Relaxed point defects in Ni4GaGe (Pmn21)

Each is one defect in a periodic cell, named by the atoms that it adds and removes. Nearby atoms may have rearranged, and its site needn't be the most stable one. Unless it was free, the lattice is the bulk crystal's, which may come from another functional.

One interstitial C atom (CGa8Ge8Ni32), relaxed in r2SCAN with the lattice free:
49
Lattice="0 4.9712 -7.2939 -0.0001 -0.1262 -14.6741 -7.5625 10.0056 -7.2507" pbc="T T T"
Ni -7.546 14.472 -25.086
Ni -5.654 10.832 -24.01
Ge -3.744 9.604 -22.742
Ni -5.654 10.243 -21.512
Ni -0.019 3.928 -20.357
Ni -3.726 8.962 -20.314
Ni -7.536 13.95 -20.278
Ni -3.763 6.405 -19.852
Ni -7.553 11.435 -19.861
Ge -1.874 5.166 -19.089
Ge -5.654 10.144 -19.142
Ni -5.654 7.821 -18.607
Ni -3.762 9.501 -17.792
Ni -7.546 14.547 -17.758
Ga -0.025 2.077 -17.51
Ga -3.72 7.111 -17.467
Ni -5.654 10.838 -16.793
Ni -1.851 5.801 -16.674
Ni -1.944 3.279 -16.27
Ni -5.654 8.375 -16.158
Ge -0.058 4.459 -15.438
Ge -3.688 9.493 -15.395
C -5.654 11.826 -15.27
Ni -0.003 1.929 -15.124
Ni -3.743 6.963 -15.081
Ni -7.511 11.892 -15.084
Ni -5.654 10.274 -14.202
Ni -1.861 5.308 -14.15
Ga -1.9 2.65 -13.865
Ga -5.654 7.647 -13.803
Ni -3.772 8.979 -12.985
Ni -3.755 6.464 -12.568
Ni -7.545 11.503 -12.472
Ge -1.872 5.23 -11.752
Ge -5.654 10.239 -11.732
Ni -1.894 2.89 -11.499
Ni -5.654 7.887 -11.429
Ni -3.762 9.576 -10.464
Ga -0.027 2.148 -10.277
Ga -3.719 7.182 -10.234
Ni -1.895 5.864 -9.337
Ni -1.801 3.342 -8.933
Ni -5.654 8.462 -8.893
Ge -0.002 4.696 -8.111
Ni -3.796 6.921 -7.79
Ni -1.885 5.371 -6.813
Ga -1.845 2.713 -6.528
Ga -5.654 7.856 -6.22
Ni -1.851 2.953 -4.162
